Relaxed structures from a DFT study of the reaction O-Hf(MeCp)2(OMe)* + NH3 → O-Hf(MeCp)2(NH2)* + MeOH (co-reactant's ligand exchange; following O-H* + Hf(MeCp)2Me(OMe) → O-Hf(MeCp)2(OMe)* + CH4; the grafted Hf is bonded to one O of the surface) on α-cristobalite SiO2(101) with 4.9 single silanols per nm²

They can include metastable forms and reference structures, such as a clean host or a free molecule. Learned potentials proposed many of the starting structures, and made any amorphous part.

A slab (C13H35HfNO65Si32), relaxed in r2SCAN+rVV10 with the first 40 atoms held:
147
Lattice="12.8567 0 0 -2.0524 12.6918 0 0 0 27.5" pbc="T T F"
H 7.08 2.814 6
H 3.353 5.987 6
H -0.375 9.16 6
H 8.755 12.333 6
H 1.73 0.184 6.474
H 10.859 3.357 6.474
H 7.132 6.53 6.474
H 3.405 9.703 6.474
O 5.86 1.102 7.332
O 2.133 4.275 7.332
O 11.262 7.448 7.332
O 7.535 10.621 7.332
Si 6.589 2.542 7.355
Si 2.862 5.715 7.355
Si -0.866 8.888 7.355
Si 8.264 12.061 7.355
Si 2.254 0.295 7.843
O 9.267 0.518 7.773
Si 11.383 3.467 7.843
O 5.539 3.691 7.773
Si 7.656 6.64 7.843
O 1.812 6.864 7.773
Si 3.929 9.813 7.843
O 10.941 10.037 7.773
O 0 2.816 7.898
O 9.129 5.989 7.898
O 5.402 9.162 7.898
O 1.675 12.335 7.898
Si 5.232 0.017 8.345
O 2.383 1.84 8.29
Si 1.505 3.19 8.345
O 11.512 5.013 8.29
Si 10.634 6.363 8.345
O 7.785 8.186 8.29
Si 6.907 9.536 8.345
O 4.058 11.358 8.29
O 7.806 2.577 8.414
O 4.078 5.75 8.414
O 0.351 8.923 8.414
O 9.481 12.096 8.414
Si 9.109 1.724 8.835
Si 10.772 11.238 8.845
O 10.408 2.681 8.863
Si 5.376 4.889 8.855
O 6.68 5.844 8.865
Si 1.652 8.067 8.856
O 2.954 9.022 8.864
O -0.773 12.183 8.868
O 5.298 0.648 9.825
O 1.54 3.811 9.838
O 10.672 6.971 9.837
O 6.888 10.164 9.839
O 8.937 1.116 10.309
O 5.173 4.306 10.349
O 10.494 10.66 10.326
O 1.482 7.519 10.369
O 1.852 11.603 11.202
Si 4.678 0.336 11.274
O 0.203 2.076 11.269
Si 0.941 3.517 11.307
O 9.277 5.283 11.307
Si 10.066 6.691 11.303
O 5.648 8.402 11.322
Si 6.334 9.87 11.328
O 3.619 1.497 11.643
O -0.086 4.696 11.704
O 9.043 7.885 11.663
Si 9.494 1.291 11.811
O -0.283 10.124 11.81
Si 11.101 10.787 11.815
O 5.263 10.982 11.802
Si 5.727 4.426 11.868
Si 2 7.673 11.897
O 10.96 0.641 11.987
O 7.202 3.787 11.988
O 3.483 7.072 12.077
O 9.61 2.843 12.235
O 5.827 5.971 12.325
Si 1.197 10.571 12.26
O -1.567 12.332 12.263
O 5.834 0.342 12.397
Si 12.482 1.015 12.353
O 2.122 3.496 12.415
Si 8.725 4.189 12.366
O 11.252 6.705 12.398
Si 5.029 7.373 12.412
O 2.075 9.226 12.369
O 7.561 9.937 12.381
O 8.469 0.493 12.743
Si 3.435 2.631 12.787
O 4.73 3.597 12.841
Si -0.283 5.865 12.816
Si 8.837 9.037 12.778
O 10.143 9.993 12.848
Si 5.128 12.226 12.842
O 0.994 6.85 12.85
O 1.188 11.26 13.744
O 8.891 4.853 13.84
H 0.886 12.174 13.821
O 12.552 1.631 13.852
O 5.151 8.011 13.909
H 0.554 1.913 14.185
O 3.107 1.906 14.202
H 6.053 8.135 14.233
O 8.474 8.361 14.217
O -0.443 5.265 14.309
H 6.285 1.829 14.449
H 8.826 7.479 14.383
O 4.985 11.812 14.376
H 11.614 4.757 14.476
H 8.697 4.268 14.601
H 8.922 1.369 14.842
H 3.781 1.54 14.807
H 2.45 10.591 14.971
H 3.827 9.741 15.195
C 6.826 2.004 15.383
C 8.276 2.014 15.416
H 4.559 3.933 15.576
N 3.174 10.369 15.66
O 4.42 0.358 16.134
H 6.69 9.757 16.142
Hf 4.246 12.445 16.111
C 8.682 2.961 16.339
C 6.392 3.057 16.283
H 2.724 9.845 16.401
H 0.75 11.778 16.383
C 4.993 3.531 16.496
H 2.469 0.811 16.613
H 9.702 3.136 16.658
C 3.211 0.024 16.778
H 4.332 2.728 16.833
C 7.52 3.605 16.865
H 5.322 8.914 16.887
H 7.22 12.36 17.012
C 6.128 9.627 17.069
H 4.97 4.324 17.245
C 6.278 12.178 17.509
H 7.516 4.394 17.608
C 5.614 10.934 17.584
H 6.804 9.169 17.795
H 1.306 12.605 17.857
C 7.526 0.473 18.137
H 7.748 1.528 18.19
C 4.391 11.162 18.278
H 3.653 10.406 18.506
C 4.315 12.527 18.63
H 5.548 0.319 19.141

A slab (C13H35HfNO65Si32), relaxed in r2SCAN+rVV10 with the first 40 atoms held:
147
Lattice="12.8567 0 0 -2.0524 12.6918 0 0 0 27.5" pbc="T T F"
H 7.08 2.814 6
H 3.353 5.987 6
H -0.375 9.16 6
H 8.755 12.333 6
H 1.73 0.184 6.474
H 10.859 3.357 6.474
H 7.132 6.53 6.474
H 3.405 9.703 6.474
O 5.86 1.102 7.332
O 2.133 4.275 7.332
O 11.262 7.448 7.332
O 7.535 10.621 7.332
Si 6.589 2.542 7.355
Si 2.862 5.715 7.355
Si -0.866 8.888 7.355
Si 8.264 12.061 7.355
Si 2.254 0.295 7.843
O 9.267 0.518 7.773
Si 11.383 3.467 7.843
O 5.539 3.691 7.773
Si 7.656 6.64 7.843
O 1.812 6.864 7.773
Si 3.929 9.813 7.843
O 10.941 10.037 7.773
O 0 2.816 7.898
O 9.129 5.989 7.898
O 5.402 9.162 7.898
O 1.675 12.335 7.898
Si 5.232 0.017 8.345
O 2.383 1.84 8.29
Si 1.505 3.19 8.345
O 11.512 5.013 8.29
Si 10.634 6.363 8.345
O 7.785 8.186 8.29
Si 6.907 9.536 8.345
O 4.058 11.358 8.29
O 7.806 2.577 8.414
O 4.078 5.75 8.414
O 0.351 8.923 8.414
O 9.481 12.096 8.414
Si 9.109 1.724 8.835
Si 10.772 11.238 8.845
O 10.408 2.681 8.863
Si 5.376 4.89 8.854
O 6.68 5.844 8.865
Si 1.653 8.067 8.856
O 2.954 9.023 8.865
O -0.773 12.183 8.868
O 5.297 0.646 9.826
O 1.539 3.812 9.837
O 10.674 6.969 9.837
O 6.885 10.168 9.838
O 8.937 1.117 10.31
O 5.172 4.305 10.348
O 10.494 10.661 10.327
O 1.486 7.518 10.369
O 1.847 11.608 11.21
Si 4.676 0.34 11.276
O 0.203 2.078 11.27
Si 0.939 3.519 11.306
O 9.277 5.283 11.31
Si 10.066 6.692 11.303
O 5.644 8.404 11.316
Si 6.331 9.872 11.327
O 3.621 1.504 11.642
O -0.089 4.698 11.702
O 9.043 7.887 11.657
Si 9.493 1.291 11.813
O -0.285 10.124 11.815
Si 11.1 10.788 11.817
O 5.261 10.981 11.808
Si 5.728 4.429 11.865
Si 2.001 7.673 11.898
O 10.96 0.643 11.99
O 7.202 3.787 11.987
O 3.484 7.074 12.086
O 9.607 2.842 12.24
O 5.831 5.975 12.319
Si 1.195 10.571 12.265
O -1.569 12.332 12.265
O 5.833 0.345 12.398
Si 12.482 1.017 12.353
O 2.121 3.502 12.413
Si 8.723 4.189 12.368
O 11.25 6.707 12.4
Si 5.033 7.375 12.411
O 2.076 9.226 12.367
O 7.559 9.935 12.378
O 8.469 0.49 12.744
Si 3.434 2.639 12.785
O 4.728 3.605 12.84
Si -0.284 5.866 12.814
O 0.994 6.851 12.85
Si 8.835 9.035 12.775
O 10.14 9.994 12.848
Si 5.125 12.227 12.845
O 8.886 4.853 13.843
O 1.189 11.25 13.754
H 0.889 12.163 13.837
O 12.555 1.635 13.852
O 5.171 8.015 13.906
H 0.556 1.925 14.179
O 3.107 1.918 14.202
H 6.078 8.144 14.213
O 8.471 8.352 14.21
O -0.442 5.262 14.308
H 8.823 7.469 14.37
O 4.975 11.82 14.381
H 6.285 1.813 14.454
H 11.619 4.747 14.471
H 8.692 4.269 14.604
H 3.784 1.538 14.796
H 8.918 1.338 14.856
H 2.464 10.584 14.967
H 3.841 9.738 15.213
C 6.827 1.996 15.386
C 8.276 1.993 15.423
H 4.588 3.967 15.548
N 3.178 10.364 15.667
O 4.406 0.36 16.099
Hf 4.232 12.438 16.117
C 8.689 2.948 16.336
C 6.4 3.064 16.271
H 2.414 0.745 16.444
H 2.718 9.84 16.401
C 5.006 3.554 16.471
H 0.816 11.727 16.525
H 9.71 3.118 16.654
C 3.201 0.053 16.76
H 4.329 2.758 16.793
C 7.532 3.609 16.851
H 7.141 12.267 17.108
H 4.983 4.343 17.225
H 5.755 9.978 17.386
H 7.532 4.406 17.585
C 6.185 12.154 17.596
C 5.447 10.957 17.727
H 3.316 0.142 17.846
C 7.462 0.51 18.151
H 7.725 1.557 18.157
H 3.381 9.273 18.398
C 4.225 11.25 18.396
H 2.182 10.565 18.605
C 4.213 12.638 18.652
C 3.203 10.254 18.841
H 5.464 0.494 19.127
H 3.252 10.124 19.925

A slab (C13H35HfNO65Si32), relaxed in r2SCAN+rVV10 with the first 40 atoms held:
147
Lattice="12.8567 0 0 -2.0524 12.6918 0 0 0 27.5" pbc="T T F"
H 7.08 2.814 6
H 3.353 5.987 6
H -0.375 9.16 6
H 8.755 12.333 6
H 1.73 0.184 6.474
H 10.859 3.357 6.474
H 7.132 6.53 6.474
H 3.405 9.703 6.474
O 5.86 1.102 7.332
O 2.133 4.275 7.332
O 11.262 7.448 7.332
O 7.535 10.621 7.332
Si 6.589 2.542 7.355
Si 2.862 5.715 7.355
Si -0.866 8.888 7.355
Si 8.264 12.061 7.355
Si 2.254 0.295 7.843
O 9.267 0.518 7.773
Si 11.383 3.467 7.843
O 5.539 3.691 7.773
Si 7.656 6.64 7.843
O 1.812 6.864 7.773
Si 3.929 9.813 7.843
O 10.941 10.037 7.773
O 0 2.816 7.898
O 9.129 5.989 7.898
O 5.402 9.162 7.898
O 1.675 12.335 7.898
Si 5.232 0.017 8.345
O 2.383 1.84 8.29
Si 1.505 3.19 8.345
O 11.512 5.013 8.29
Si 10.634 6.363 8.345
O 7.785 8.186 8.29
Si 6.907 9.536 8.345
O 4.058 11.358 8.29
O 7.806 2.577 8.414
O 4.078 5.75 8.414
O 0.351 8.923 8.414
O 9.481 12.096 8.414
Si 9.108 1.721 8.843
Si 5.377 4.892 8.841
Si 10.776 11.236 8.849
O 10.407 2.679 8.864
O 6.68 5.847 8.865
Si 1.653 8.064 8.854
O 2.952 9.025 8.863
O -0.774 12.188 8.866
O 5.242 0.662 9.818
O 1.54 3.821 9.834
O 10.68 6.984 9.832
O 6.881 10.191 9.831
O 8.935 1.131 10.333
O 5.178 4.276 10.319
O 10.545 10.647 10.333
O 1.506 7.472 10.351
Si 4.652 0.402 11.291
O 0.209 2.116 11.296
Si 0.94 3.559 11.309
O 9.297 5.31 11.306
Si 10.078 6.725 11.301
O 5.588 8.478 11.302
Si 6.312 9.925 11.32
O 1.874 11.654 11.334
O 3.608 1.571 11.675
O -0.097 4.738 11.685
O 9.047 7.916 11.651
Si 9.5 1.312 11.837
Si 5.752 4.457 11.816
Si -1.717 10.802 11.831
O 5.269 11.062 11.803
Si 2.035 7.664 11.873
O -0.248 10.14 11.895
O 10.967 0.671 12.008
O 7.218 3.796 11.97
O 3.508 7.034 12.09
O 5.904 6.017 12.192
O -1.563 12.356 12.239
O 5.873 0.496 12.342
O 9.619 2.869 12.252
O 2.15 9.223 12.264
Si 12.497 1.034 12.362
O 2.123 3.589 12.417
Si 8.734 4.215 12.35
O 11.256 6.745 12.404
Si 5.055 7.382 12.372
O 7.544 9.96 12.371
Si 1.245 10.56 12.355
O 8.486 0.531 12.808
Si 3.439 2.733 12.791
O 4.74 3.695 12.819
Si -0.272 5.903 12.806
O 1.007 6.884 12.842
Si 8.834 9.074 12.758
O 10.139 10.025 12.844
Si 5.099 12.312 12.826
O 8.88 4.885 13.83
O 12.58 1.634 13.87
O 5.265 7.937 13.887
O 1.151 11.121 13.86
H 0.598 1.869 14.198
H 6.674 2.152 14.203
H 6.187 8.054 14.154
O 8.454 8.392 14.196
O 3.178 2.112 14.27
O -0.419 5.291 14.298
H 1.866 11.584 14.329
H 11.696 4.697 14.442
H 8.89 7.558 14.397
O 4.808 11.917 14.35
H 3.764 1.403 14.589
H 8.522 4.36 14.566
H 6.256 5.226 14.847
C 7.152 2.337 15.159
H 3.476 9.204 15.18
H 8.751 0.77 15.267
H 4.993 4.222 15.509
C 5.998 4.603 15.708
O 2.404 12.649 15.703
C 8.161 1.521 15.788
H 6.02 9.957 15.821
H 0.347 12.611 15.765
C 6.988 3.5 15.928
C 3.192 9.301 16.228
Hf 4.364 12.563 16.165
H 2.161 9.652 16.277
C 1.199 12.557 16.444
H 5.951 5.263 16.577
H 3.221 8.297 16.661
C 5.5 10.404 16.654
C 8.622 2.235 16.927
C 7.913 3.433 17.009
C 4.129 10.208 16.956
H 1.144 11.605 16.981
H 3.165 0.681 17.171
H 4.925 2.088 17.176
N 5.634 1.531 17.642
H 9.407 1.907 17.594
C 6.041 11.341 17.566
H 7.057 11.706 17.575
H 6.409 2.169 17.848
H 8.02 4.189 17.777
C 3.832 11.037 18.072
C 5.009 11.727 18.45
H 5.242 1.199 18.515
H 2.865 11.116 18.549
H 5.106 12.438 19.257

A slab (C13H35HfNO65Si32), relaxed in r2SCAN+rVV10 with the first 40 atoms held:
147
Lattice="12.8567 0 0 -2.0524 12.6918 0 0 0 27.5" pbc="T T F"
H 7.08 2.814 6
H 3.353 5.987 6
H -0.375 9.16 6
H 8.755 12.333 6
H 1.73 0.184 6.474
H 10.859 3.357 6.474
H 7.132 6.53 6.474
H 3.405 9.703 6.474
O 5.86 1.102 7.332
O 2.133 4.275 7.332
O 11.262 7.448 7.332
O 7.535 10.621 7.332
Si 6.589 2.542 7.355
Si 2.862 5.715 7.355
Si -0.866 8.888 7.355
Si 8.264 12.061 7.355
Si 2.254 0.294 7.843
O 9.266 0.518 7.774
Si 11.383 3.467 7.843
O 5.539 3.691 7.774
Si 7.656 6.64 7.843
O 1.812 6.864 7.774
Si 3.929 9.813 7.843
O 10.942 10.037 7.774
O 0 2.816 7.898
O 9.129 5.989 7.898
O 5.402 9.162 7.898
O 1.675 12.335 7.898
Si 5.232 0.017 8.345
O 2.383 1.84 8.29
Si 1.505 3.19 8.345
O 11.512 5.013 8.29
Si 10.634 6.363 8.345
O 7.785 8.186 8.29
Si 6.907 9.536 8.345
O 4.058 11.358 8.29
O 7.806 2.577 8.414
O 4.078 5.75 8.414
O 0.351 8.923 8.414
O 9.48 12.096 8.414
Si 9.11 1.724 8.84
O 10.408 2.681 8.862
Si 5.377 4.89 8.856
O 6.679 5.847 8.864
Si 1.647 8.066 8.854
O 2.956 9.014 8.865
Si 10.776 11.237 8.853
O -0.775 12.19 8.865
O 5.295 0.627 9.835
O 1.535 3.823 9.827
O 10.693 7.009 9.816
O 6.872 10.156 9.847
O 8.946 1.15 10.335
O 10.534 10.675 10.347
O 5.191 4.307 10.353
O 1.425 7.503 10.353
O 0.108 2.119 11.232
O 9.17 5.353 11.17
Si 9.991 6.749 11.234
O 1.774 11.634 11.22
Si 4.623 0.348 11.274
Si 0.881 3.544 11.269
O 5.482 8.505 11.338
Si 6.264 9.928 11.33
O 3.588 1.563 11.56
O -0.151 4.736 11.616
O 8.983 7.961 11.551
O 5.28 11.127 11.771
Si 9.417 1.402 11.857
Si 5.654 4.492 11.895
Si 1.9 7.687 11.89
Si 11.066 10.835 11.869
O -0.319 10.21 11.996
O 10.871 0.762 12.147
O 7.143 3.91 12.138
O 3.368 7.046 12.087
O 9.562 2.973 12.218
Si 8.686 4.324 12.327
O 5.742 6.054 12.291
O 2.025 9.233 12.329
O -1.679 12.394 12.294
O 5.746 0.375 12.434
Si 12.43 1.097 12.378
O 2.044 3.549 12.393
O 11.127 6.717 12.385
Si 4.899 7.428 12.401
O 7.47 9.924 12.412
Si 1.2 10.634 12.373
Si 3.357 2.658 12.726
Si -0.399 5.87 12.745
Si 8.779 9.038 12.743
O 8.333 0.696 12.799
O 4.627 3.661 12.834
O 0.858 6.879 12.837
O 10.05 10.033 12.844
Si 5.065 12.306 12.879
O -0.2 1.803 13.836
O 8.927 5.034 13.782
O 1.346 11.36 13.801
O 4.985 8.034 13.911
H 3.261 0.934 14.147
O 3.03 1.876 14.119
H 9.846 5.027 14.092
H 8.677 7.3 14.149
O 8.479 8.245 14.132
H 8.011 11.87 14.103
H 0.703 1.74 14.178
O -0.751 5.144 14.165
H 5.863 8.264 14.235
H -0.415 4.247 14.28
O 5.01 11.806 14.391
H 5.857 1.743 14.49
H 1.894 10.799 14.495
H 3.356 9.308 14.756
H 8.34 2.642 14.936
C 7.933 11.855 15.179
C 6.348 1.783 15.45
N 2.769 9.857 15.38
H 7.265 9.77 15.602
H 10.549 1.233 15.738
C 7.666 2.248 15.68
H 2.242 9.199 15.944
C 10.224 0.248 16.039
H 3.413 10.357 15.992
C 7.522 10.751 15.969
Hf 5.698 12.49 16.166
H 2.147 12.673 16.222
C 5.792 1.362 16.676
H 3.67 1.591 16.691
C 4.417 0.82 16.889
C 7.924 2.137 17.065
C 7.542 11.139 17.326
O 4.633 11.266 17.273
C 7.91 12.503 17.369
H 8.836 2.423 17.565
C 6.783 1.573 17.674
H 4.285 0.477 17.915
H 6.555 9.469 18.228
H 2.878 10.75 18.21
H 10.065 0.402 18.268
C 3.925 10.984 18.439
C 7.257 10.259 18.495
H 6.669 1.347 18.725
H 8.178 9.783 18.843
H 4.356 10.122 18.96
H 3.929 11.833 19.133
H 6.839 10.821 19.332

A slab (C13H32HfO65Si32), relaxed in r2SCAN+rVV10 with the first 40 atoms held:
143
Lattice="12.8567 0 0 -2.0524 12.6918 0 0 0 27.5" pbc="T T F"
H 7.08 2.814 6
H 3.353 5.987 6
H -0.375 9.16 6
H 8.755 12.333 6
H 1.73 0.184 6.474
H 10.859 3.357 6.474
H 7.132 6.53 6.474
H 3.405 9.703 6.474
O 5.86 1.102 7.332
O 2.133 4.275 7.332
O 11.262 7.448 7.332
O 7.535 10.621 7.332
Si 6.589 2.542 7.355
Si 2.862 5.715 7.355
Si -0.866 8.888 7.355
Si 8.264 12.061 7.355
Si 2.254 0.294 7.843
O 9.266 0.518 7.774
Si 11.383 3.467 7.843
O 5.539 3.691 7.774
Si 7.656 6.64 7.843
O 1.812 6.864 7.774
Si 3.929 9.813 7.843
O 10.942 10.037 7.774
O 0 2.816 7.898
O 9.129 5.989 7.898
O 5.402 9.162 7.898
O 1.675 12.335 7.898
Si 5.232 0.017 8.345
O 2.383 1.84 8.29
Si 1.505 3.19 8.345
O 11.512 5.013 8.29
Si 10.634 6.363 8.345
O 7.785 8.186 8.29
Si 6.907 9.536 8.345
O 4.058 11.358 8.29
O 7.806 2.577 8.414
O 4.078 5.75 8.414
O 0.351 8.923 8.414
O 9.48 12.096 8.414
Si 9.109 1.722 8.846
Si 5.378 4.89 8.848
Si 10.775 11.236 8.849
O 10.408 2.68 8.863
O 6.678 5.849 8.864
Si 1.651 8.066 8.858
O 2.953 9.021 8.863
O -0.774 12.187 8.867
O 5.255 0.643 9.828
O 1.544 3.828 9.827
O 10.675 7.012 9.819
O 6.875 10.184 9.831
O 8.95 1.146 10.343
O 5.202 4.27 10.33
O 10.521 10.656 10.333
O 1.48 7.5 10.365
O 0.133 2.135 11.244
O 9.203 5.349 11.208
Si 4.618 0.415 11.288
Si 0.895 3.564 11.275
Si 10.002 6.757 11.256
O 5.468 8.551 11.309
Si 6.256 9.967 11.309
O 1.807 11.68 11.326
O 3.589 1.624 11.599
O -0.138 4.758 11.617
O 8.986 7.959 11.598
O 5.263 11.167 11.733
Si 11.074 10.825 11.844
Si 9.452 1.38 11.863
Si 5.698 4.505 11.851
Si 1.949 7.699 11.906
O -0.314 10.176 11.941
O 10.912 0.75 12.13
O 7.17 3.894 12.117
O 9.584 2.95 12.226
O 5.812 6.079 12.162
O 3.419 7.082 12.161
O -1.636 12.384 12.241
Si 8.713 4.302 12.347
O 2.051 9.255 12.318
O 5.788 0.496 12.396
Si 12.469 1.083 12.369
O 2.049 3.586 12.41
O 11.158 6.749 12.388
Si 4.974 7.442 12.386
O 7.47 9.972 12.38
Si 1.177 10.618 12.383
Si -0.373 5.894 12.748
Si 8.764 9.084 12.742
O 8.393 0.647 12.824
Si 3.384 2.738 12.757
O 4.661 3.736 12.83
O 0.895 6.892 12.839
O 10.059 10.049 12.842
Si 5.059 12.346 12.836
O -0.146 1.741 13.844
O 8.923 4.987 13.813
O 5.236 7.976 13.897
O 1.083 11.24 13.863
H 6.169 8.05 14.143
H 0.767 1.696 14.161
O 3.076 2.048 14.191
H 9.824 4.938 14.163
O -0.723 5.18 14.173
O 8.398 8.354 14.157
H -0.338 4.311 14.329
H 8.756 7.47 14.295
H 1.795 11.696 14.344
O 4.82 11.815 14.322
H 6.859 2.362 14.397
H 3.718 1.44 14.603
H 3.045 9.242 14.818
H 9.068 1.055 15.215
C 7.078 2.049 15.409
H 4.761 3.477 15.568
H 5.638 9.583 15.693
O 4.451 0.059 15.774
C 8.253 1.375 15.846
C 2.748 9.23 15.866
H 1.735 9.625 15.94
H 2.443 0.446 16.048
H 2.723 8.183 16.18
Hf 4.363 12.405 16.165
C 6.257 2.29 16.532
C 5.116 10.032 16.521
C 4.999 3.091 16.557
C 1.22 12.637 16.554
C 3.716 9.995 16.705
H 0.94 11.59 16.695
H 4.141 2.517 16.908
C 8.142 1.173 17.233
H 5.119 3.943 17.23
H 3.404 0.407 17.539
C 5.694 10.821 17.54
C 6.89 1.7 17.653
H 6.747 11.019 17.661
H 8.873 0.699 17.868
C 3.434 10.77 17.864
H 2.454 10.932 18.287
C 4.647 11.271 18.383
H 6.519 1.722 18.668
H 4.757 11.886 19.263

A slab (C13H32HfO65Si32), relaxed in r2SCAN+rVV10 with the first 40 atoms held:
143
Lattice="12.8567 0 0 -2.0524 12.6918 0 0 0 27.5" pbc="T T F"
H 7.08 2.814 6
H 3.353 5.987 6
H -0.375 9.16 6
H 8.755 12.333 6
H 1.73 0.184 6.474
H 10.859 3.357 6.474
H 7.132 6.53 6.474
H 3.405 9.703 6.474
O 5.86 1.102 7.332
O 2.133 4.275 7.332
O 11.262 7.448 7.332
O 7.535 10.621 7.332
Si 6.589 2.542 7.355
Si 2.862 5.715 7.355
Si -0.866 8.888 7.355
Si 8.264 12.061 7.355
Si 2.254 0.294 7.843
O 9.266 0.518 7.774
Si 11.383 3.467 7.843
O 5.539 3.691 7.774
Si 7.656 6.64 7.843
O 1.812 6.864 7.774
Si 3.929 9.813 7.843
O 10.942 10.037 7.774
O 0 2.816 7.898
O 9.129 5.989 7.898
O 5.402 9.162 7.898
O 1.675 12.335 7.898
Si 5.232 0.017 8.345
O 2.383 1.84 8.29
Si 1.505 3.19 8.345
O 11.512 5.013 8.29
Si 10.634 6.363 8.345
O 7.785 8.186 8.29
Si 6.907 9.536 8.345
O 4.058 11.358 8.29
O 7.806 2.577 8.414
O 4.078 5.75 8.414
O 0.351 8.923 8.414
O 9.48 12.096 8.414
Si 9.108 1.722 8.845
O 10.408 2.679 8.862
Si 5.376 4.888 8.852
O 6.677 5.847 8.865
Si 1.65 8.068 8.859
O 2.956 9.016 8.864
Si 10.778 11.238 8.851
O -0.774 12.191 8.865
O 5.282 0.642 9.826
O 1.536 3.84 9.819
O 10.665 7.003 9.824
O 6.883 10.162 9.838
O 8.942 1.146 10.341
O 5.187 4.272 10.336
O 10.558 10.671 10.347
O 1.443 7.543 10.376
O 0.1 2.152 11.223
O 9.158 5.371 11.222
Si 4.622 0.38 11.269
Si 0.872 3.576 11.258
Si 9.981 6.765 11.259
O 5.478 8.534 11.341
Si 6.257 9.956 11.315
O 1.818 11.637 11.26
O 3.565 1.576 11.552
O -0.154 4.772 11.602
O 8.986 7.988 11.594
O 5.265 11.17 11.695
Si 9.424 1.392 11.864
Si 5.66 4.48 11.87
Si 1.918 7.71 11.919
Si 11.078 10.864 11.869
O -0.305 10.243 12.034
O 10.885 0.766 12.14
O 7.139 3.886 12.132
O 3.386 7.074 12.112
O 9.561 2.965 12.214
O 5.76 6.05 12.208
O -1.654 12.427 12.262
O 5.76 0.451 12.41
Si 12.437 1.12 12.367
O 2.039 3.584 12.38
Si 8.679 4.309 12.355
O 11.134 6.747 12.395
Si 4.933 7.426 12.396
O 2.034 9.253 12.394
O 7.462 9.982 12.397
Si 1.215 10.648 12.402
Si 3.345 2.685 12.707
Si -0.396 5.891 12.749
Si 8.766 9.102 12.75
O 8.358 0.666 12.819
O 4.624 3.673 12.827
O 0.867 6.894 12.845
O 10.051 10.082 12.847
Si 5.054 12.323 12.828
O -0.182 1.813 13.828
O 8.893 4.982 13.825
O 1.24 11.431 13.82
O 5.103 7.953 13.917
H 3.241 0.968 14.124
H 0.734 1.782 14.141
O 2.992 1.905 14.099
H 9.794 4.932 14.173
O -0.737 5.154 14.163
O 8.43 8.372 14.168
H -0.406 4.255 14.275
H 8.774 7.482 14.3
H 6.005 8.019 14.252
O 4.875 11.731 14.292
H 1.957 11.45 14.486
H 6.681 2.157 14.582
H 9.067 1.107 15.251
H 6.483 9.742 15.448
C 6.98 1.834 15.57
H 3.914 9.041 15.788
C 8.247 1.295 15.928
H 4.25 2.437 15.954
O 2.6 12.105 16.074
Hf 4.582 12.094 16.227
H 2.909 0.492 16.341
C 5.876 9.941 16.317
C 4.515 9.592 16.495
H 0.724 11.44 16.613
C 6.184 1.915 16.733
C 1.377 12.309 16.741
C 4.851 2.568 16.852
H 4.99 3.643 16.997
C 8.223 1.021 17.308
C 6.285 10.687 17.435
H 1.982 9.702 17.638
H 7.272 11.091 17.593
H 4.293 2.193 17.709
C 4.086 10.094 17.747
C 6.936 1.362 17.799
H 1.528 12.469 17.813
H 9.035 0.619 17.891
C 5.173 10.8 18.315
C 2.763 9.839 18.385
H 6.605 1.289 18.826
H 2.81 8.925 18.983
H 2.465 10.649 19.052
H 5.167 11.301 19.272
